Relaxed crystal structures

BaLa2S4 (I-42d), relaxed in HSE06:
{"group": "I-42d", "cell": {"a": 8.94, "c": 8.903}, "sites": [["Ba", "4a", 0, 0, 0], ["La", "8d", 0.3757, 0.25, 0.125], ["S", "16e", 0.0769, 0.1693, 0.3127]]}

CaLa2S4 (I-42d), relaxed in HSE06:
{"group": "I-42d", "cell": {"a": 8.655, "c": 8.726}, "sites": [["Ca", "4a", 0, 0, 0], ["La", "8d", 0.3694, 0.25, 0.125], ["S", "16e", 0.073, 0.1802, 0.304]]}

SrLa2Se4 (I-42d), relaxed in HSE06:
{"group": "I-42d", "cell": {"a": 9.142, "c": 9.119}, "sites": [["Sr", "4a", 0, 0, 0], ["La", "8d", 0.3714, 0.25, 0.125], ["Se", "16e", 0.0755, 0.1739, 0.3061]]}

CaLa2Se4 (I-42d), relaxed in HSE06:
{"group": "I-42d", "cell": {"a": 9.008, "c": 9.082}, "sites": [["Ca", "4a", 0, 0, 0], ["La", "8d", 0.3706, 0.25, 0.125], ["Se", "16e", 0.0734, 0.1795, 0.3031]]}

CaLa2Te4 (I-42d), relaxed in HSE06:
{"group": "I-42d", "cell": {"a": 9.612, "c": 9.744}, "sites": [["Ca", "4a", 0, 0, 0], ["La", "8d", 0.3733, 0.25, 0.125], ["Te", "16e", 0.0746, 0.1788, 0.3025]]}
